Relaxed point defects in LaOs4Ge6 (I-42m)

Each is one defect in a periodic cell, named by the atoms that it adds and removes. Nearby atoms may have rearranged, and its site needn't be the most stable one. Unless it was free, the lattice is the bulk crystal's, which may come from another functional.

One La vacancy (Ge30La4Os20), relaxed in r2SCAN:
54
Lattice="-6.584 6.584 0 6.584 0 -9.1605 -3.292 -3.292 -13.7407" pbc="T T T"
Os 1.06 -1.063 -22.098
Os -1.063 1.06 -22.098
Ge 2.196 -2.193 -20.371
Ge -2.193 2.196 -20.371
Os -4.366 2.218 -19.15
Ge 0.004 -3.287 -18.326
Ge -3.287 0.004 -18.326
La -0.014 -0.014 -18.304
Os 2.204 -2.197 -17.507
Os -2.197 2.204 -17.507
Ge -4.49 2.094 -16.494
Ge -2.091 4.493 -16.475
Ge -2.196 -2.196 -16.287
Ge 1.209 -1.208 -15.569
Ge -1.208 1.209 -15.569
Os -1.067 -1.067 -14.563
Os -5.471 1.113 -14.583
Os 1.094 1.094 -14.555
Ge -3.297 -0.115 -13.752
Ge -6.699 3.287 -13.752
Ge 3.298 -0.011 -13.733
La -3.308 3.276 -13.695
Ge -0.011 3.298 -13.733
Os 1.112 -1.119 -12.921
Os -1.119 1.112 -12.921
Ge -1.233 -1.233 -11.958
Ge 1.209 1.209 -11.96
Ge -5.389 1.195 -11.896
Ge -1.093 5.491 -11.701
Ge -2.084 2.079 -10.964
Ge -4.505 4.5 -10.964
Os -2.211 -2.211 -9.992
Os -4.402 2.182 -9.96
Os 2.184 2.184 -10.014
Os -2.222 4.362 -9.977
Ge -3.29 -0.008 -9.159
La 0.027 0.027 -9.211
Ge 3.412 0.004 -9.174
Ge -6.592 3.294 -9.159
Ge 0.004 3.412 -9.174
Os -2.184 2.182 -8.335
Os -4.402 4.4 -8.335
Ge -2.064 4.52 -7.364
Ge -4.497 2.087 -7.342
Ge 2.091 2.091 -7.328
Ge -1.2 1.2 -6.418
Ge -5.384 5.384 -6.418
Os -1.096 -1.096 -5.401
Os 1.094 1.094 -5.406
La -3.291 3.293 -4.591
Os -1.078 1.082 -3.764
Os -5.502 5.506 -3.764
Ge -2.073 2.077 -1.819
Ge -4.507 4.511 -1.819

One Os vacancy (Ge30La5Os19), relaxed in r2SCAN:
54
Lattice="-6.584 6.584 0 6.584 0 -9.1605 -3.292 -3.292 -13.7407" pbc="T T T"
Os 1.132 -1.124 -22.083
Os -1.124 1.132 -22.083
Ge 2.066 -2.164 -20.13
Ge -2.164 2.066 -20.13
Os -4.434 2.15 -19.128
La -0.046 -0.046 -18.424
Os 2.292 -2.124 -17.593
Os -2.124 2.292 -17.593
Ge -2.073 -2.073 -16.545
Ge -4.447 2.137 -16.514
Ge -2.13 4.454 -16.416
Ge 1.24 -1.202 -15.597
Ge -1.202 1.24 -15.597
Os -1.068 -1.068 -14.618
Os -5.47 1.114 -14.557
Os 1.101 1.101 -14.542
Ge -3.277 0.001 -13.77
Ge -6.583 3.307 -13.77
Ge 3.283 -0.002 -13.737
Ge -0.002 3.283 -13.737
La -3.307 3.277 -13.638
Os 1.07 -1.099 -12.929
Os -1.099 1.07 -12.929
Ge -1.327 -1.327 -12.021
Ge -5.383 1.201 -11.944
Ge 1.217 1.217 -11.944
Ge -1.221 5.363 -11.932
Ge -2.063 2.051 -10.966
Ge -4.533 4.521 -10.966
Os -4.383 2.201 -10.006
Os 2.176 2.176 -9.952
Os -2.212 4.372 -9.977
La -0.019 -0.019 -9.283
Ge 3.299 -0.007 -9.165
Ge -0.007 3.299 -9.165
Ge -3.459 0.086 -9.005
Ge -6.498 3.125 -9.005
Os -2.182 2.149 -8.372
Os -4.435 4.402 -8.372
Ge 2.068 2.068 -7.385
Ge -2.118 4.466 -7.355
Ge -4.466 2.118 -7.3
Ge -1.185 1.184 -6.415
Ge -5.4 5.399 -6.415
Os -1.113 -1.113 -5.391
Os 1.103 1.103 -5.393
Ge -0.022 3.291 -4.6
Ge -3.293 6.562 -4.6
La -3.29 3.294 -4.521
Os -1.105 1.1 -3.766
Os -5.484 5.479 -3.766
Ge -2.081 2.08 -1.797
Ge -4.504 4.503 -1.797
La -0.009 -0.009 -0.068

One Ge vacancy (Ge29La5Os20), relaxed in r2SCAN:
54
Lattice="-6.584 6.584 0 6.584 0 -9.1605 -3.292 -3.292 -13.7407" pbc="T T T"
Os 1.116 -1.13 -22.059
Os -1.123 1.127 -22.055
Ge -2.135 2.155 -20.189
Ge 2.088 -2.108 -20.074
Os -4.271 2.079 -18.976
Ge -6.556 3.282 -18.243
La -0.061 -0.006 -18.132
Os 2.099 -2.132 -17.499
Ge -2.124 -2.09 -16.465
Ge -4.371 2.219 -16.389
Os -2.01 3.556 -16.428
Ge 1.228 -1.211 -15.463
Ge -1.23 1.429 -15.372
Os -1.329 5.106 -14.808
Os -1.135 -1.023 -14.555
Os -5.477 1.112 -14.512
Os 1.073 1.078 -14.432
Ge 3.256 -0.066 -13.653
Ge -3.311 -0.016 -13.673
Ge -6.636 3.309 -13.692
Ge -0.04 3.23 -13.551
La -3.402 3.21 -13.446
Os 1.04 -1.124 -12.845
Os -1.116 1.045 -12.775
Ge -1.262 5.293 -11.875
Ge -1.263 -1.268 -11.831
Ge -5.44 1.154 -11.806
Ge 1.199 1.174 -11.823
Ge -2.152 1.979 -10.802
Ge -4.585 4.502 -10.819
Os 2.182 2.192 -9.904
Os -2.227 4.348 -9.896
Os -2.227 -2.277 -9.846
Os -4.484 2.18 -9.831
La 6.529 0.005 -9.201
La -0.05 -0.012 -9.075
Ge 3.262 -0.008 -9.089
Ge -0.02 3.274 -9.102
Ge -3.308 -0.039 -8.953
Ge -6.645 3.382 -8.999
Os -2.222 2.16 -8.231
Os -4.391 4.411 -8.223
Ge -4.545 2.073 -7.255
Ge 2.103 2.113 -7.275
Ge -2.054 4.489 -7.249
Ge -1.255 1.015 -6.322
Ge -5.389 5.416 -6.287
Os 1.138 1.138 -5.298
Ge -0.209 3.138 -4.767
La -3.367 3.254 -4.548
Os -1.128 0.966 -3.755
Os -5.597 5.468 -3.753
Ge -2.102 2.089 -1.814
Ge -4.49 4.502 -1.803
